Relaxed structures: P4/nmm BiOI(001) on F-43m ZnS(110)

4 cells of BiOI(001) on 3 of ZnS(110), with [110] along [001]; the film is strained by +0.8% and −4.9% in the plane and +4.6% along its normal. The learned potential PET-MAD placed the film on the substrate, for up to three pairs of terminations. DFT then relaxed up to 6 Å on each side of the interface, with the rest of the substrate held and the rest of the film rigid, and the same atoms of each slab alone.

The interface (16 Bi, 16 I, 16 O, 30 S and 30 Zn atoms), relaxed in r2SCAN+rVV10:
108
Lattice="0 5.3705 0 -11.3925 0 0 0 0 50.4" pbc="T T F"
S -7.597 4.121 6.884
S -3.799 4.121 6.884
S -0.002 4.121 6.884
Zn -9.497 3.067 7.449
Zn -5.699 3.067 7.449
Zn -1.902 3.067 7.449
Zn -11.391 5.366 8.824
Zn -7.593 5.366 8.824
Zn -3.796 5.366 8.824
S -9.493 1.343 8.925
S -5.695 1.343 8.925
S -1.898 1.343 8.925
Zn -9.493 2.696 10.832
Zn -5.695 2.696 10.832
Zn -1.898 2.696 10.832
S -11.391 4.047 10.782
S -7.594 4.047 10.782
S -3.796 4.047 10.782
Zn -7.595 0 12.702
Zn -3.797 0 12.702
Zn 0 0 12.702
S -9.494 1.343 12.702
S -5.696 1.343 12.702
S -1.899 1.343 12.702
Zn -9.494 2.685 14.601
Zn -5.696 2.685 14.601
Zn -1.899 2.685 14.601
S -7.595 4.028 14.601
S -3.797 4.028 14.601
S 0 4.028 14.601
Zn -7.595 0 16.5
Zn -3.797 0 16.5
Zn 0 0 16.5
S -9.494 1.343 16.5
S -5.696 1.343 16.5
S -1.899 1.343 16.5
Zn -9.494 2.685 18.399
Zn -5.696 2.685 18.399
Zn -1.899 2.685 18.399
S -7.595 4.028 18.399
S -3.797 4.028 18.399
S 0 4.028 18.399
Zn -7.595 0.017 20.269
Zn -3.793 0.009 20.278
Zn -0.004 0.009 20.278
S -9.497 1.359 20.309
S -5.694 1.359 20.309
S -1.899 1.363 20.317
S -7.596 4.037 22.174
S -3.796 4.02 22.182
S -0.003 4.02 22.183
Zn -9.49 2.685 22.257
Zn -5.702 2.685 22.257
Zn -1.899 2.667 22.288
Zn -11.379 0.351 23.689
Zn -7.596 0.374 23.673
Zn -3.813 0.351 23.689
S -1.9 1.402 24.221
S -9.491 1.456 24.203
S -5.702 1.456 24.203
I -7.608 2.97 27.526
I -10.481 0.267 27.568
I -4.735 0.266 27.569
I -1.912 2.991 27.584
Bi -7.609 0.281 29.458
Bi -1.913 0.28 29.459
Bi -10.46 2.97 29.458
Bi -4.759 2.969 29.458
O -9.029 1.622 30.703
O -6.19 1.622 30.704
O -3.341 1.627 30.715
O -0.484 1.627 30.715
O -9.03 4.31 30.701
O -6.188 4.309 30.701
O -3.339 4.311 30.709
O -0.486 4.311 30.709
Bi -10.456 0.284 31.953
Bi -4.76 0.284 31.953
Bi -7.608 2.97 31.953
Bi -1.912 2.97 31.953
I -7.611 0.279 33.863
I -1.915 0.279 33.863
I -10.459 2.964 33.863
I -4.763 2.964 33.863
I -10.455 0.286 37.199
I -4.759 0.286 37.199
I -7.607 2.971 37.199
I -1.911 2.971 37.199
Bi -7.614 0.285 39.107
Bi -1.918 0.285 39.107
Bi -10.462 2.97 39.107
Bi -4.766 2.97 39.107
O -9.036 1.626 40.357
O -6.188 1.626 40.355
O -3.34 1.626 40.357
O -0.491 1.626 40.355
O -9.036 4.311 40.355
O -6.188 4.311 40.357
O -3.34 4.311 40.355
O -0.491 4.311 40.357
Bi -10.46 0.286 41.606
Bi -4.764 0.286 41.606
Bi -7.612 2.971 41.606
Bi -1.915 2.971 41.606
I -7.606 0.281 43.515
I -1.91 0.281 43.515
I -10.454 2.966 43.515
I -4.758 2.966 43.515

The strained slab of P4/nmm BiOI(001) alone (16 Bi, 16 I and 16 O atoms), relaxed in r2SCAN+rVV10:
48
Lattice="0 5.3705 0 -11.3925 0 0 0 0 30.24" pbc="T T F"
I -10.452 0.286 7.134
I -4.756 0.286 7.134
I -7.604 2.971 7.134
I -1.908 2.971 7.134
Bi -7.61 0.289 9.044
Bi -1.914 0.289 9.044
Bi -10.459 2.974 9.044
Bi -4.762 2.974 9.044
O -9.035 1.628 10.296
O -6.186 1.628 10.295
O -3.339 1.628 10.296
O -0.489 1.628 10.295
O -9.034 4.314 10.295
O -6.187 4.313 10.296
O -3.337 4.314 10.295
O -0.491 4.313 10.296
Bi -10.458 0.289 11.544
Bi -4.762 0.289 11.544
Bi -7.61 2.974 11.544
Bi -1.913 2.974 11.544
I -7.612 0.283 13.454
I -1.916 0.283 13.454
I -10.46 2.968 13.454
I -4.764 2.968 13.454
I -10.457 0.29 16.79
I -4.76 0.29 16.79
I -7.609 2.975 16.79
I -1.912 2.975 16.79
Bi -7.616 0.289 18.698
Bi -1.919 0.289 18.698
Bi -10.464 2.974 18.698
Bi -4.768 2.974 18.698
O -9.037 1.63 19.948
O -6.189 1.63 19.945
O -3.341 1.63 19.948
O -0.493 1.63 19.945
O -9.037 4.315 19.945
O -6.189 4.316 19.948
O -3.341 4.315 19.945
O -0.493 4.316 19.948
Bi -10.461 0.29 21.196
Bi -4.765 0.29 21.196
Bi -7.613 2.975 21.196
Bi -1.917 2.975 21.196
I -7.607 0.285 23.106
I -1.911 0.285 23.106
I -10.456 2.97 23.106
I -4.759 2.97 23.106
